Relaxed structures from a DFT study of an In dangling bond (backed by two P and one O) near the interface of Al2O3 on In-terminated InP(001)

They can include metastable forms and reference structures, such as a clean host or a free molecule. Learned potentials proposed many of the starting structures, and made any amorphous part.

A periodic cell (Al58HIn56O98P48, charge +1), relaxed in HSE06:
261
Lattice="11.8136 0 0 0 11.8136 0 0.3338 0.4991 31.6408" pbc="T T T"
O 7.839 10.768 0.116
In 8.974 3.051 0.151
In 11.438 6.281 0.163
In 2.416 3.273 0.33
In 0.276 11.649 0.294
In 6.051 11.773 0.467
In 8.751 9.08 0.863
In 2.926 9.015 0.957
P 4.432 4.533 1.382
P 7.409 1.72 1.684
P 10.244 4.62 1.725
P 1.338 7.353 1.817
P 7.188 7.353 1.797
P 1.381 1.547 1.854
P 4.505 10.572 2.048
P 10.471 10.555 1.958
In 5.845 3.154 3.117
In 2.996 5.932 3.146
In 8.88 0.24 3.241
In 11.714 3.126 3.231
In 8.776 6.008 3.278
In 2.925 0.236 3.408
In 5.897 8.915 3.395
In 11.835 8.967 3.368
P 4.48 1.706 4.736
P 1.492 4.533 4.671
P 7.291 4.552 4.723
P 4.345 7.45 4.735
P 10.296 7.483 4.738
P 7.434 10.487 4.698
P 10.297 1.684 4.773
P 1.493 10.476 4.8
In 5.939 0.152 6.185
In 11.798 0.175 6.218
In 2.959 3.125 6.225
In 8.806 3.131 6.235
In 11.837 6.036 6.18
In 5.884 6.05 6.231
In 8.88 9.021 6.218
In 2.954 8.991 6.256
P 1.483 1.642 7.679
P 7.375 1.627 7.703
P 4.418 4.593 7.708
P 10.338 4.594 7.667
P 1.462 7.524 7.691
P 7.376 7.554 7.667
P 4.453 10.499 7.667
P 10.34 10.503 7.687
In 8.882 6.097 9.144
In 2.971 0.168 9.153
In 8.878 0.17 9.177
In 5.914 3.128 9.176
In 11.819 3.125 9.159
In 2.959 6.079 9.178
In 5.923 9.037 9.168
In 11.816 9.03 9.164
P 10.363 1.647 10.642
P 4.433 1.657 10.631
P 1.464 4.626 10.633
P 7.409 4.627 10.617
P 4.456 7.545 10.635
P 10.355 7.554 10.641
P 1.474 10.522 10.622
P 7.401 10.508 10.639
In 5.956 0.22 12.101
In 2.958 3.16 12.086
In 8.906 3.172 12.09
In 5.962 6.101 12.135
In 2.945 9.022 12.064
In 8.882 9.032 12.113
In 11.836 11.995 12.149
In 11.832 6.099 12.151
P 4.439 10.508 13.47
P 1.476 1.735 13.582
P 7.434 1.727 13.557
P 4.457 4.611 13.566
P 10.371 4.608 13.623
P 7.468 7.546 13.632
P 1.493 7.6 13.616
P 10.326 10.511 13.601
In 3.02 12.034 14.91
In 8.899 0.261 15.05
In 2.992 6.087 15.033
In 5.975 9.144 14.957
In 5.926 3.15 15.064
In 11.757 9.012 15.11
In 11.829 3.169 15.162
In 8.938 6.049 15.163
P 4.622 1.452 16.45
P 4.595 7.561 16.421
P 1.396 10.723 16.368
P 7.268 10.742 16.454
P 10.383 1.629 16.631
P 7.406 4.56 16.625
P 1.557 4.673 16.579
P 10.479 7.431 16.72
In 2.961 9.098 17.43
In 8.806 9.099 17.528
In 3.043 2.924 17.663
In 6.311 6.428 17.955
In 8.814 2.963 18.144
In 0.314 0.447 18.158
O 1.484 7.939 18.35
In 0.475 6.155 18.438
In 6.038 0.337 18.456
O 7.278 8.104 18.588
O 1.49 2.034 18.781
O 7.746 1.399 19.152
O 4.42 3.313 19.161
H 9.593 4.021 19.266
O 2.691 10.125 19.285
O 8.623 10.221 19.34
O 3.358 5.985 19.669
Al 1.31 8.99 19.733
O 4.315 0.681 19.764
O 5.635 10.261 19.8
O 0.67 4.603 19.901
Al 7.13 9.292 19.905
Al 4.572 4.818 20.001
O 6.049 5.819 19.957
O 11.428 9.361 19.994
O 11.507 11.805 20.076
Al 1.101 2.927 20.239
Al 10.086 10.659 20.313
Al 3.967 10.842 20.309
O 11.717 6.96 20.619
Al 4.358 2.23 20.752
Al 7.933 1.432 20.965
O 11.394 2.475 21.024
O 6.227 2.193 21.14
Al 3.059 6.804 21.138
O 2.253 8.328 21.089
O 2.573 2.941 21.228
O 9.499 0.46 21.331
Al 0.415 5.508 21.384
O 7.14 8.238 21.377
Al 6.178 6.718 21.52
Al 10.957 8.353 21.492
O 4.726 4.023 21.593
O 9.557 9.552 21.594
O 8.511 3.071 21.703
Al 11.357 0.796 21.77
O 3.158 10.662 21.966
Al 10.237 3.269 22.142
Al 6.676 3.689 22.126
O 2.079 5.652 22.129
O 4.517 6.91 22.127
O 7.283 11.993 22.177
O 4.249 1.18 22.361
O 10.899 4.904 22.397
O 6.9 5.457 22.549
O 1.215 0.922 22.558
Al 3.044 4.087 22.586
O 9.847 7.405 22.628
Al 2.146 9.268 22.601
Al 8.457 8.589 22.671
O 0.329 9.075 22.677
Al 5.922 1.099 22.832
Al 8.934 11.554 23.016
Al 2.825 12.133 23.008
O 10.831 11.495 23.196
O 10.943 2.35 23.483
O 6.473 2.704 23.584
Al 10.23 6.046 23.64
O 1.598 3.741 23.771
O 2.879 8.127 23.767
O 8.538 10.009 23.847
Al 0.989 2.067 23.949
O 4.125 4.767 23.874
Al 3.814 6.588 23.955
O 7.595 7.745 24.03
Al 11.764 10.256 23.96
O 8.801 1.128 24.192
Al 7.208 6.054 24.239
O 1.785 10.366 24.208
O 8.914 5.234 24.455
O 6.105 0.482 24.628
O 2.768 1.23 24.562
O 11.703 6.391 24.586
Al 7.297 1.774 24.81
O 5.307 6.889 24.84
Al 1.169 5.136 24.853
Al 10.258 1.693 25.124
Al 2.401 9.006 25.221
Al 8.173 9.006 25.284
O 12.046 1.484 25.435
Al 5.03 4.575 25.369
O 6.764 4.799 25.411
O 2.6 5.995 25.373
O 11.005 9.626 25.418
O 6.364 9.634 25.603
O 9.45 7.649 25.743
Al 8.492 4.176 25.901
Al 11.363 7.814 25.851
O 10.188 3.363 26.011
Al 5.413 8.216 26.023
Al 3.687 1.435 26.056
O 4.624 2.991 26.146
Al 6.075 11.301 26.106
O 7.805 2.543 26.253
O 3.735 8.81 26.334
O 1.249 8.369 26.365
O 9.739 0.533 26.543
O 1.036 4.341 26.45
O 4.573 11.895 26.812
O 8.602 9.779 26.892
Al 10.277 10.572 26.89
Al 0.763 1.038 27.005
O 4.521 5.38 26.979
Al 2.63 5.163 27.11
Al 11.42 3.652 27.242
O 11.102 6.603 27.187
Al 9.338 6.695 27.213
O 6.574 7.517 27.229
O 2.399 1.509 27.324
O 12.066 11.247 27.264
O 8.649 5.104 27.433
O 6.932 12.155 27.457
Al 8.425 1.347 27.61
Al 2.61 8.155 27.723
Al 4.834 3.713 27.872
O 11.615 2.075 28.111
O 1.946 6.491 28.096
Al 5.564 6.386 28.231
Al 7.684 8.901 28.239
O 3.101 3.879 28.326
O 10.829 9.499 28.442
Al 12.104 6.214 28.54
O 4.171 7.612 28.505
Al 5.378 0.46 28.57
O 6.175 4.69 28.629
O 8.86 7.516 28.641
O 4.898 2.192 28.73
O 6.142 9.732 28.656
O 8.601 2.737 28.759
O 11.667 4.514 28.811
O 2.028 9.604 28.838
Al 0.434 10.425 28.778
Al 3.082 2.037 28.921
Al 7.9 4.305 28.892
O 9.213 12.185 29.093
Al 10.671 1.275 29.425
O 3.667 12.055 29.383
Al 5.185 8.605 29.55
Al 10.031 8.43 29.659
O 11.525 7.198 29.8
O 8.509 9.578 29.755
O 6.1 7.124 29.921
O 11.845 11.791 29.927
Al 3.026 10.582 29.978
Al 8.018 11.23 29.981
O 6.431 12.081 30.05
Al 0.52 3.559 30.159
O 1.982 2.503 30.272
O 8.109 4.833 30.621
O 10.918 2.528 30.724
O 4.181 9.434 30.691
O 1.096 4.831 31.252
O 10.288 8.368 31.434
O 2.087 10.803 31.449
In 6.736 6.163 31.592

A periodic cell (Al58HIn56O98P48, net moment 1 μB), relaxed in HSE06:
261
Lattice="11.8136 0 0 0 11.8136 0 0.3338 0.4991 31.6408" pbc="T T T"
In 6.443 5.721 0.008
In 0.481 0.098 0.132
In 2.695 3.374 0.067
O 7.884 10.812 0.106
In 8.973 3.071 0.173
In 11.478 6.281 0.152
In 6.085 11.815 0.464
In 8.918 9.21 0.917
In 2.933 9.073 0.983
P 4.566 4.684 1.53
P 7.433 1.751 1.719
P 10.279 4.649 1.721
P 1.569 1.726 1.782
P 1.366 7.386 1.832
P 7.317 7.475 1.788
P 10.638 10.741 1.89
P 4.544 10.613 2.051
In 8.978 0.294 3.228
In 11.833 3.18 3.175
In 5.929 3.254 3.165
In 3.089 6.035 3.187
In 8.844 6.082 3.276
In 0.068 9.075 3.327
In 2.971 0.334 3.372
In 5.976 8.974 3.382
P 4.542 1.766 4.744
P 1.555 4.61 4.675
P 10.368 7.569 4.728
P 7.503 10.558 4.695
P 10.385 1.765 4.756
P 7.393 4.627 4.766
P 4.421 7.557 4.779
P 1.561 10.553 4.788
In 6.001 0.218 6.177
In 11.855 0.238 6.198
In 3.01 3.182 6.213
In 8.901 3.192 6.241
In 0.087 6.11 6.165
In 5.945 6.115 6.237
In 8.934 9.08 6.209
In 3.013 9.086 6.264
P 1.535 1.699 7.682
P 7.442 1.69 7.702
P 4.471 4.648 7.71
P 10.411 4.666 7.68
P 1.521 7.595 7.693
P 7.436 7.617 7.681
P 4.515 10.576 7.687
P 10.395 10.564 7.684
In 8.932 6.148 9.146
In 3.015 0.227 9.156
In 8.925 0.218 9.17
In 5.962 3.176 9.166
In 11.872 3.177 9.158
In 3.003 6.13 9.168
In 5.969 9.089 9.168
In 11.859 9.082 9.158
P 4.479 1.71 10.639
P 10.406 1.695 10.644
P 1.512 4.675 10.641
P 7.451 4.673 10.621
P 4.498 7.591 10.638
P 10.399 7.605 10.65
P 1.514 10.571 10.627
P 7.447 10.557 10.646
In 11.866 0.218 12.147
In 5.987 0.256 12.099
In 2.992 3.199 12.089
In 8.937 3.206 12.087
In 5.992 6.136 12.131
In 11.864 6.135 12.149
In 2.973 9.055 12.059
In 8.913 9.069 12.115
P 4.466 10.539 13.47
P 1.505 1.769 13.586
P 7.462 1.76 13.561
P 4.487 4.647 13.574
P 10.398 4.641 13.626
P 1.52 7.633 13.621
P 7.494 7.578 13.636
P 10.354 10.546 13.608
In 3.036 0.239 14.908
In 3.007 6.109 15.036
In 5.987 9.162 14.957
In 8.912 0.282 15.052
In 5.945 3.172 15.064
In 11.772 9.032 15.111
In 11.842 3.189 15.161
In 8.956 6.073 15.163
P 4.635 1.472 16.447
P 4.605 7.58 16.43
P 1.413 10.738 16.372
P 7.278 10.757 16.457
P 10.394 1.647 16.634
P 7.426 4.575 16.628
P 1.567 4.691 16.582
P 10.493 7.45 16.725
In 2.959 9.103 17.44
In 8.805 9.103 17.529
In 3.035 2.924 17.656
In 6.311 6.424 17.959
In 0.305 0.442 18.162
In 8.817 2.966 18.151
O 1.481 7.943 18.358
In 6.032 0.335 18.45
In 0.484 6.153 18.454
O 7.282 8.099 18.588
O 1.486 2.028 18.775
O 7.744 1.394 19.144
O 4.404 3.305 19.161
H 9.582 4.023 19.282
O 2.681 10.121 19.3
O 8.612 10.215 19.344
O 3.327 5.969 19.679
Al 1.303 8.989 19.745
O 4.305 0.666 19.755
O 5.624 10.244 19.802
O 0.657 4.585 19.905
Al 7.122 9.281 19.909
Al 4.55 4.808 20.006
O 6.023 5.814 19.956
O 11.417 9.343 20.006
O 11.493 11.789 20.074
Al 1.086 2.909 20.237
Al 10.076 10.642 20.32
Al 3.962 10.83 20.318
O 11.694 6.932 20.618
Al 4.345 2.217 20.745
Al 7.919 1.411 20.957
O 11.375 2.457 21.007
O 6.212 2.173 21.127
O 2.235 8.312 21.099
O 2.556 2.916 21.229
Al 3.035 6.784 21.153
O 9.484 0.437 21.329
Al 0.39 5.482 21.392
O 7.117 8.216 21.373
Al 6.154 6.699 21.529
Al 10.937 8.326 21.495
O 4.706 4.001 21.592
O 9.533 9.524 21.592
O 8.492 3.048 21.697
Al 11.332 0.784 21.784
O 3.146 10.635 21.978
Al 10.216 3.242 22.131
Al 6.653 3.661 22.127
O 2.054 5.627 22.137
O 4.494 6.883 22.137
O 7.262 11.955 22.146
O 4.236 1.153 22.343
O 10.87 4.875 22.399
O 1.198 0.891 22.545
O 6.871 5.428 22.547
Al 3.017 4.06 22.592
O 9.822 7.374 22.626
Al 2.124 9.242 22.621
Al 8.431 8.555 22.669
O 0.306 9.038 22.681
Al 5.908 1.06 22.818
Al 8.91 11.512 23.005
Al 2.811 12.118 22.991
O 10.807 11.449 23.191
O 10.923 2.291 23.45
O 6.45 2.662 23.573
Al 10.189 6.013 23.647
O 1.563 3.708 23.765
O 2.85 8.09 23.779
O 8.5 9.972 23.843
Al 0.974 2.026 23.947
O 4.097 4.73 23.881
Al 3.778 6.548 23.975
O 7.56 7.704 24.017
Al 11.732 10.212 23.969
O 8.773 1.097 24.162
Al 7.163 6.016 24.246
O 1.75 10.32 24.223
O 2.741 1.211 24.54
O 8.869 5.196 24.45
O 6.092 0.429 24.6
O 11.665 6.349 24.59
Al 7.272 1.728 24.799
Al 1.13 5.095 24.86
O 5.272 6.845 24.859
Al 10.224 1.645 25.108
Al 2.36 8.959 25.241
Al 8.13 8.961 25.281
O 12.01 1.427 25.412
Al 4.984 4.538 25.395
O 6.72 4.757 25.414
O 2.563 5.947 25.381
O 10.959 9.571 25.412
O 6.319 9.579 25.593
O 9.402 7.598 25.747
Al 8.451 4.136 25.903
Al 11.319 7.767 25.864
O 10.151 3.325 25.979
Al 3.645 1.392 26.053
Al 5.371 8.17 26.051
Al 6.04 11.253 26.085
O 7.774 2.498 26.238
O 4.57 2.953 26.153
O 0.994 4.285 26.446
O 1.204 8.314 26.373
O 3.69 8.752 26.356
O 9.689 0.479 26.507
O 4.534 11.842 26.769
O 8.553 9.736 26.883
Al 10.232 10.526 26.886
Al 0.705 0.982 26.995
O 4.461 5.324 27.008
Al 2.576 5.098 27.133
Al 11.368 3.598 27.234
O 11.056 6.549 27.19
Al 9.292 6.655 27.229
O 6.527 7.461 27.243
O 12.027 11.183 27.245
O 2.346 1.444 27.296
O 8.605 5.062 27.438
O 6.892 12.108 27.435
Al 8.386 1.304 27.601
Al 2.562 8.092 27.744
Al 4.773 3.654 27.904
O 11.517 2.009 28.058
O 1.89 6.432 28.105
Al 7.634 8.871 28.243
Al 5.523 6.335 28.265
O 3.03 3.804 28.354
O 10.78 9.453 28.427
O 4.124 7.551 28.532
O 6.125 4.638 28.643
Al 12.048 6.147 28.553
O 8.815 7.488 28.648
O 6.069 9.688 28.622
Al 5.349 12.201 28.562
O 4.837 2.111 28.708
O 8.524 2.695 28.75
O 11.618 4.446 28.801
O 1.972 9.536 28.849
Al 0.384 10.382 28.778
Al 3.012 1.933 28.915
Al 7.855 4.271 28.913
O 9.186 12.148 29.057
O 3.64 11.962 29.333
Al 10.641 1.231 29.427
Al 5.149 8.56 29.559
Al 9.985 8.411 29.671
O 8.452 9.554 29.744
O 11.446 7.134 29.797
O 6.083 7.095 29.937
O 11.798 11.74 29.909
Al 2.996 10.512 29.967
Al 8.013 11.213 29.991
O 6.414 12.034 30.045
O 1.755 2.239 30.167
Al 0.496 3.515 30.167
O 8.1 4.835 30.625
O 10.869 2.499 30.722
O 4.148 9.382 30.699
O 1.136 4.798 31.188
O 10.34 8.437 31.424
O 2.1 10.833 31.436

A periodic cell (Al58HIn56O98P48, charge -1), relaxed in HSE06:
261
Lattice="11.8136 0 0 0 11.8136 0 0.3338 0.4991 31.6408" pbc="T T T"
In 0.602 0.201 0.141
In 6.368 5.685 0.052
O 7.896 10.807 0.126
In 8.958 3.089 0.204
In 11.376 6.327 0.152
In 6.098 11.803 0.518
In 2.937 9.072 1.005
In 8.937 9.238 0.996
P 4.585 4.46 1.494
P 1.791 1.875 1.652
P 10.3 4.636 1.748
P 7.473 1.727 1.765
P 1.382 7.346 1.813
P 7.336 7.475 1.803
P 10.704 10.753 1.891
P 4.547 10.601 2.091
In 0.137 3.106 3.095
In 3.159 5.915 3.081
In 9.035 0.273 3.245
In 5.978 3.248 3.217
In 2.921 0.383 3.324
In 8.855 6.066 3.288
In 0.104 9.057 3.321
In 5.995 8.954 3.397
P 10.451 1.766 4.744
P 1.592 4.59 4.655
P 4.426 7.495 4.742
P 10.398 7.553 4.732
P 7.529 10.544 4.709
P 4.564 1.722 4.755
P 7.448 4.609 4.816
P 1.598 10.535 4.786
In 0.131 6.083 6.138
In 0.073 0.216 6.182
In 6.019 0.196 6.179
In 3.041 3.162 6.191
In 8.967 3.168 6.246
In 5.961 6.099 6.228
In 3.046 9.046 6.231
In 8.961 9.062 6.205
P 1.563 1.682 7.683
P 7.476 1.671 7.704
P 4.492 4.628 7.714
P 10.459 4.655 7.692
P 1.548 7.574 7.691
P 7.457 7.599 7.685
P 4.537 10.537 7.687
P 10.422 10.549 7.688
In 3.039 0.201 9.139
In 8.958 6.128 9.135
In 11.886 9.062 9.145
In 8.949 0.199 9.167
In 5.991 3.158 9.153
In 11.907 3.155 9.157
In 3.026 6.111 9.161
In 5.992 9.067 9.168
P 4.502 1.691 10.635
P 10.429 1.679 10.65
P 7.474 4.657 10.623
P 4.517 7.572 10.646
P 1.535 10.554 10.629
P 1.538 4.659 10.651
P 10.421 7.59 10.651
P 7.468 10.54 10.654
In 6.005 0.24 12.095
In 11.885 0.2 12.143
In 3.017 3.178 12.085
In 8.956 3.189 12.083
In 6.012 6.117 12.128
In 11.883 6.119 12.145
In 2.991 9.038 12.057
In 8.933 9.051 12.112
P 4.48 10.525 13.476
P 7.477 1.747 13.566
P 1.522 1.755 13.591
P 4.504 4.631 13.58
P 10.413 4.628 13.631
P 1.535 7.62 13.627
P 7.509 7.565 13.642
P 10.369 10.532 13.613
In 3.047 12.036 14.91
In 3.019 6.093 15.036
In 5.999 9.148 14.959
In 8.925 0.267 15.052
In 5.959 3.156 15.066
In 11.783 9.017 15.112
In 11.855 3.174 15.159
In 8.967 6.059 15.163
P 4.612 7.569 16.437
P 1.419 10.729 16.38
P 4.641 1.462 16.456
P 7.286 10.747 16.46
P 10.401 1.637 16.64
P 7.435 4.564 16.635
P 1.574 4.68 16.586
P 10.499 7.439 16.73
In 2.959 9.088 17.444
In 8.81 9.093 17.532
In 3.036 2.912 17.661
In 6.315 6.411 17.964
In 0.304 0.43 18.17
In 8.821 2.954 18.156
O 1.48 7.929 18.365
In 6.028 0.328 18.453
In 0.476 6.14 18.452
O 7.287 8.087 18.592
O 1.485 2.018 18.783
O 7.739 1.387 19.15
O 4.399 3.296 19.171
H 9.579 4.008 19.294
O 2.68 10.107 19.305
O 8.609 10.209 19.346
O 3.32 5.959 19.686
Al 1.298 8.978 19.748
O 4.3 0.657 19.764
O 5.62 10.235 19.803
O 0.649 4.578 19.91
Al 7.12 9.273 19.909
Al 4.543 4.799 20.016
O 6.015 5.807 19.963
O 11.414 9.336 20.007
O 11.489 11.784 20.085
Al 1.081 2.902 20.242
Al 10.072 10.637 20.325
Al 3.958 10.821 20.325
O 11.686 6.926 20.624
Al 4.338 2.207 20.756
Al 7.908 1.405 20.964
O 11.367 2.452 21.008
O 6.203 2.168 21.131
O 2.226 8.303 21.105
O 2.549 2.909 21.236
Al 3.025 6.775 21.159
O 9.474 0.429 21.332
Al 0.378 5.475 21.397
O 7.109 8.208 21.372
Al 6.144 6.692 21.536
Al 10.93 8.318 21.499
O 4.695 3.994 21.603
O 9.525 9.512 21.589
O 8.483 3.041 21.703
Al 11.323 0.782 21.798
O 3.141 10.627 21.983
Al 10.208 3.235 22.136
Al 6.644 3.652 22.138
O 2.043 5.621 22.141
O 4.483 6.879 22.141
O 7.249 11.946 22.148
O 4.228 1.142 22.353
O 10.858 4.869 22.405
O 1.193 0.883 22.553
Al 3.006 4.054 22.601
O 6.858 5.419 22.553
O 9.813 7.366 22.627
Al 2.114 9.237 22.624
Al 8.423 8.546 22.67
O 0.298 9.031 22.685
Al 5.899 1.046 22.835
Al 8.901 11.504 23.007
Al 2.803 12.107 23.006
O 10.798 11.436 23.189
O 10.917 2.272 23.444
O 6.442 2.648 23.58
Al 10.174 6.009 23.657
O 1.55 3.702 23.766
O 2.837 8.087 23.784
O 8.488 9.963 23.836
O 4.08 4.728 23.892
Al 0.968 2.017 23.957
Al 3.763 6.547 23.983
O 7.543 7.697 24.012
Al 11.722 10.206 23.975
O 8.766 1.089 24.157
O 1.743 10.319 24.223
Al 7.149 6.011 24.254
O 8.851 5.191 24.451
O 6.087 0.417 24.613
O 2.733 1.21 24.55
O 11.653 6.342 24.592
Al 7.268 1.715 24.806
Al 1.115 5.087 24.864
O 5.254 6.845 24.865
Al 10.211 1.638 25.117
Al 2.346 8.957 25.247
Al 8.111 8.958 25.279
O 12 1.421 25.417
Al 4.965 4.549 25.413
O 6.702 4.753 25.418
O 2.542 5.952 25.385
O 10.951 9.567 25.415
O 6.297 9.578 25.586
O 9.39 7.593 25.738
Al 8.436 4.133 25.913
Al 11.306 7.763 25.873
O 10.141 3.325 25.96
Al 3.629 1.398 26.074
Al 5.35 8.173 26.061
Al 6.027 11.248 26.113
O 7.77 2.494 26.233
O 4.543 2.965 26.174
O 0.993 4.27 26.444
O 1.192 8.308 26.377
O 3.671 8.754 26.362
O 9.672 0.472 26.507
O 4.519 11.851 26.781
O 8.532 9.743 26.865
Al 10.219 10.528 26.893
Al 0.693 0.982 27.007
O 4.437 5.333 27.016
Al 2.552 5.113 27.13
Al 11.351 3.583 27.224
O 11.046 6.55 27.195
Al 9.281 6.66 27.232
O 6.505 7.461 27.239
O 12.036 11.177 27.242
O 2.33 1.474 27.309
O 8.591 5.068 27.438
O 6.878 12.117 27.454
Al 8.379 1.307 27.621
Al 2.536 8.102 27.759
Al 4.759 3.662 27.922
O 11.477 1.992 28.043
O 1.856 6.43 28.135
Al 7.602 8.891 28.231
Al 5.519 6.345 28.288
O 3.016 3.854 28.407
O 10.746 9.494 28.427
O 4.104 7.558 28.537
O 6.114 4.645 28.641
Al 11.996 6.136 28.598
O 8.788 7.515 28.628
O 6.018 9.7 28.576
Al 5.337 12.206 28.595
O 4.8 2.121 28.733
O 8.471 2.703 28.74
O 11.556 4.431 28.768
Al 0.367 10.397 28.795
Al 7.846 4.283 28.931
O 1.953 9.534 28.86
Al 2.978 1.923 28.952
O 9.191 12.171 29.078
O 3.617 11.962 29.344
Al 10.664 1.228 29.462
Al 5.143 8.572 29.561
Al 9.938 8.446 29.665
O 8.407 9.582 29.715
O 11.38 7.195 29.773
O 6.103 7.122 29.935
O 11.818 11.745 29.931
Al 2.981 10.507 29.985
Al 8.018 11.239 30.018
O 1.687 2.249 30.125
O 6.406 12.038 30.075
Al 0.464 3.536 30.175
O 8.091 4.84 30.633
O 10.845 2.524 30.728
In 3.114 5.328 30.717
O 4.145 9.385 30.703
O 0.983 4.993 30.994
O 10.288 8.477 31.42
O 2.102 10.831 31.455
